Relaxed crystal structures

CuSe2Br6 (P-1), relaxed in r2SCAN+rVV10:
{"group": "P-1", "cell": {"a": 4.056, "b": 7.678, "c": 8.882, "alpha": 103.78, "beta": 101.68, "gamma": 90.93}, "sites": [["Cu", "1a", 0, 0, 0], ["Se", "2i", 0.3339, 0.2268, 0.224], ["Br", "2i", 0.0751, 0.4935, 0.2065], ["Br", "2i", 0.2308, 0.1925, 0.4647], ["Br", "2i", 0.3344, 0.1462, 0.8653]]}

CuFeSe2 (P-42m), relaxed in r2SCAN+rVV10:
{"group": "P-42m", "cell": {"a": 5.479, "c": 5.55}, "sites": [["Cu", "2e", 0.5, 0, 0], ["Fe", "1a", 0, 0, 0], ["Fe", "1c", 0, 0, 0.5], ["Se", "4n", 0.2506, 0.2506, 0.2563]]}

KCuFeSe2 (Cccm), relaxed in r2SCAN+rVV10:
{"group": "Cccm", "cell": {"a": 5.686, "b": 13.715, "c": 5.512}, "sites": [["Fe", "4a", 0, 0, 0.25], ["Cu", "4b", 0, 0.5, 0.25], ["K", "4f", 0.25, 0.75, 0], ["Se", "8l", 0.2477, 0.1085, 0]]}

KCuMnSe2 (Cccm), relaxed in r2SCAN+rVV10:
{"group": "Cccm", "cell": {"a": 5.634, "b": 13.695, "c": 5.763}, "sites": [["Mn", "4a", 0, 0, 0.25], ["Cu", "4b", 0, 0.5, 0.25], ["K", "4f", 0.25, 0.75, 0], ["Se", "8l", 0.2518, 0.1087, 0]]}

Cu2Fe2SeS3 (C2), relaxed in r2SCAN+rVV10:
{"group": "I2", "cell": {"a": 10.49, "b": 5.314, "c": 5.302, "beta": 90.09}, "sites": [["Cu", "4c", 0.1309, 0.993, 0.2633], ["Fe", "4c", 0.1296, 0.5148, 0.7411], ["Se", "2a", 0, 0.2579, 0], ["S", "2b", 0, 0.751, 0.5], ["S", "4c", 0.75, 0.2565, 0.496]]}

KCuFe2Se4 (P2), relaxed in r2SCAN+rVV10:
{"group": "P2", "cell": {"a": 5.448, "b": 5.579, "c": 7.335, "beta": 112.43}, "sites": [["Fe", "1a", 0, 0, 0], ["Fe", "1a", 0, 0.5023, 0], ["Cu", "1c", 0.5, -0.0034, 0], ["K", "1b", 0, 0.2438, 0.5], ["Se", "2e", 0.347, 0.253, 0.2029], ["Se", "2e", 0.863, 0.7492, 0.2048]]}

CuMnSeI (P4/nmm), relaxed in r2SCAN+rVV10:
{"group": "P4/nmm", "origin": 2, "cell": {"a": 4.131, "c": 11.61}, "sites": [["Mn", "2a", 0.75, 0.25, 0], ["Cu", "2b", 0.75, 0.25, 0.5], ["Se", "2c", 0.25, 0.25, 0.1236], ["I", "2c", 0.25, 0.25, 0.6421]]}

NaCuFe2Se4 (I-4), relaxed in r2SCAN+rVV10:
{"group": "I-4", "cell": {"a": 5.846, "c": 10.806}, "sites": [["Cu", "2a", 0, 0, 0], ["Na", "2c", 0, 0.5, 0.25], ["Fe", "2b", 0, 0, 0.5], ["Fe", "2d", 0, 0.5, 0.75], ["Se", "8g", 0.2824, 0.2244, 0.1118]]}

LiCuFe2Se4 (I-4), relaxed in r2SCAN+rVV10:
{"group": "I-4", "cell": {"a": 5.631, "c": 10.872}, "sites": [["Cu", "2a", 0, 0, 0], ["Li", "2c", 0, 0.5, 0.25], ["Fe", "2b", 0, 0, 0.5], ["Fe", "2d", 0, 0.5, 0.75], ["Se", "8g", 0.263, 0.2415, 0.1211]]}

KCuCoSe2 (Cccm), relaxed in r2SCAN+rVV10:
{"group": "Cccm", "cell": {"a": 5.613, "b": 13.478, "c": 5.653}, "sites": [["Co", "4a", 0, 0, 0.25], ["Cu", "4b", 0, 0.5, 0.25], ["K", "4f", 0.25, 0.75, 0], ["Se", "8l", 0.2411, 0.1064, 0]]}

LiCuFe2Se4 (Pc), relaxed in r2SCAN+rVV10:
{"group": "Pn", "cell": {"a": 6.507, "b": 6.762, "c": 7.892, "beta": 90.08}, "sites": [["Fe", "2a", 0, 0.8299, 0.125], ["Fe", "2a", 0.0014, 0.3237, 0.374], ["Cu", "2a", 0.0027, 0.8354, 0.6218], ["Li", "2a", 0.0024, 0.3365, 0.8748], ["Se", "2a", 0.3633, 0.8364, 0.115], ["Se", "2a", 0.3656, 0.3134, 0.374], ["Se", "2a", 0.3699, 0.8434, 0.6336], ["Se", "2a", 0.3923, 0.3421, 0.8734]]}
